Relaxed point defects in TeSe3O (P1)

Each is one defect in a periodic cell, named by the atoms that it adds and removes. Nearby atoms may have rearranged, and its site needn't be the most stable one. Unless it was free, the lattice is the bulk crystal's, which may come from another functional.

Ge in place of one Te atom (GeO10Se30Te9, charge -2), loosely relaxed in r2SCAN+rVV10:
50
Lattice="9.1605 -6.2425 -0.076 5.6038 2.0415 -9.6879 6.6938 4.06 9.563" pbc="T T T"
Se 11.965 -2.311 -9.112
Se 9.019 1.349 -7.433
Se 4.734 1.355 -7.394
Se 10.158 -1.46 -6.389
Se 14.534 -1.526 -6.338
Se 10.838 -3.694 -5.968
Se 6.045 2.474 -5.843
Se 8.674 -0.886 -4.622
Se 13.027 -0.781 -4.646
Se 14.398 0.214 -2.991
Se 5.905 -0.15 -2.903
Se 10.089 -0.063 -2.923
Ge 15.016 -2.71 -1.635
Te 14.163 3.476 -1.571
Te 6.115 -2.626 -1.486
Te 10.345 -2.548 -1.539
Te 9.783 3.65 -1.488
O 7.966 -2.311 -1.255
O 12.21 -2.229 -1.312
O 16.78 -2.245 -1.211
O 11.674 3.943 -1.14
Te 12.956 -0.354 -0.534
O 14.505 -1.436 -0.252
Te 17.099 -0.204 -0.322
Te 4.33 -0.008 -0.18
O 18.758 -1.288 -0.094
Te 8.492 -0.065 -0.131
O 13.876 4.804 -0.115
O 5.791 -1.357 -0.013
O 10.048 -1.322 -0.039
Se 10.721 -4.386 0.442
Se 14.404 1.744 0.382
Se 5.865 1.804 0.53
Se 10.02 1.839 0.534
Se 11.975 -0.793 2.035
Se 16.179 -0.795 2.098
Se 7.805 -0.8 2.346
Se 12.563 2.592 3.195
Se 13.086 -3.514 3.251
Se 8.215 2.709 3.298
Se 13.261 0.356 3.601
Se 4.715 0.508 3.747
Se 9.098 0.543 3.724
Se 11.117 3.177 4.99
Se 11.661 -2.934 5.063
Se 6.732 3.292 5.065
Se 13.163 -2.151 6.714
Se 8.196 4.097 6.73
O 10.398 1.762 8.188
Te 6.689 3.934 9.362

Ge in place of one Te atom (GeO10Se30Te9), loosely relaxed in r2SCAN+rVV10:
50
Lattice="9.1605 -6.2425 -0.076 5.6038 2.0415 -9.6879 6.6938 4.06 9.563" pbc="T T T"
Se 11.977 -2.28 -9.182
Se 9.047 1.341 -7.428
Se 14.469 -1.516 -6.539
Se 10.23 -1.416 -6.346
Se 5.975 2.462 -6.177
Se 10.983 -3.642 -5.974
Se 13.008 -0.961 -4.741
Se 8.735 -0.821 -4.598
Se 14.456 -0.247 -3.013
Se 6.035 -0.021 -2.885
Se 10.129 0.03 -2.894
Te 14.763 -2.714 -1.685
O 16.598 -2.516 -1.586
Te 6.186 -2.509 -1.55
Te 10.261 -2.522 -1.499
Te 14.328 3.191 -1.496
Te 9.858 3.768 -1.539
O 12.189 -2.17 -1.207
O 8.032 -2.223 -1.119
O 11.692 4.168 -1.123
Te 12.78 -0.358 -0.366
Te 17.084 -0.019 -0.252
O 14.419 -1.452 -0.181
O 14.149 4.651 -0.238
O 18.524 -1.39 -0.099
Te 4.294 0.022 -0.146
Te 8.594 0.042 -0.097
O 5.749 -1.36 -0.025
O 10.098 -1.267 0.018
Se 10.746 -4.454 0.29
Se 14.481 1.647 0.519
Se 10.127 1.913 0.547
Se 5.806 1.869 0.595
Se 11.42 5.454 1.752
Se 16.294 -0.781 2.173
Se 11.93 -0.745 2.166
Se 7.762 -0.649 2.356
Se 13.009 -3.494 3.213
Se 12.566 2.714 3.221
Se 13.286 0.467 3.605
Se 8.162 2.726 3.666
Se 4.682 0.564 3.752
Se 9.03 0.53 3.897
Se 11.539 -2.962 4.983
Se 11.211 3.285 5.043
Se 6.463 3.322 5.222
Se 13 -2.12 6.661
Se 16.701 -1.699 6.926
O 10.522 1.438 7.89
Ge 7.039 3.673 9.274

Ge in place of one Te atom (GeO10Se30Te9, charge -1, atomic moments summing to 0.7 μB), loosely relaxed in r2SCAN+rVV10:
50
Lattice="9.1605 -6.2425 -0.076 5.6038 2.0415 -9.6879 6.6938 4.06 9.563" pbc="T T T"
Se 11.934 -2.29 -9.117
Se 4.668 1.356 -7.499
Se 9.034 1.359 -7.367
Se 14.496 -1.49 -6.488
Se 10.135 -1.443 -6.331
Se 5.986 2.512 -5.963
Se 10.896 -3.657 -5.921
Se 13.041 -0.917 -4.701
Se 8.617 -0.823 -4.611
Se 14.484 -0.165 -3.003
Se 5.876 -0.044 -2.868
Se 10.082 -0.047 -2.929
Te 14.73 -2.615 -1.669
Te 10.48 -2.747 -1.501
Te 6.081 -2.508 -1.485
O 12.307 -2.346 -1.495
Te 9.86 3.702 -1.507
O 16.573 -2.349 -1.402
O 11.69 4.125 -1.155
O 7.94 -2.199 -1.127
Te 8.603 -0.182 -0.363
Te 12.876 -0.125 -0.255
Te 17.112 -0.105 -0.239
Ge 12.409 5.797 -0.213
O 10.154 -1.387 -0.093
O 14.391 -1.416 -0.139
O 18.598 -1.41 -0.052
Te 4.249 0.025 -0.11
O 13.951 4.726 -0.081
O 5.741 -1.316 0.024
Se 10.193 1.774 0.391
Se 10.813 -4.416 0.46
Se 14.389 1.741 0.492
Se 5.809 1.862 0.546
Se 7.729 -0.751 2.145
Se 12.001 -0.752 2.19
Se 16.265 -0.821 2.193
Se 12.468 2.717 3.206
Se 13.17 -3.503 3.265
Se 8.326 2.64 3.283
Se 9.043 0.416 3.661
Se 13.284 0.503 3.655
Se 4.785 0.531 3.761
Se 11.702 -2.936 5.036
Se 11.067 3.259 5.033
Se 6.834 3.215 5.05
Se 13.139 -2.118 6.726
Se 8.225 3.991 6.773
Te 8.576 1.517 8.085
O 10.432 1.681 8.154
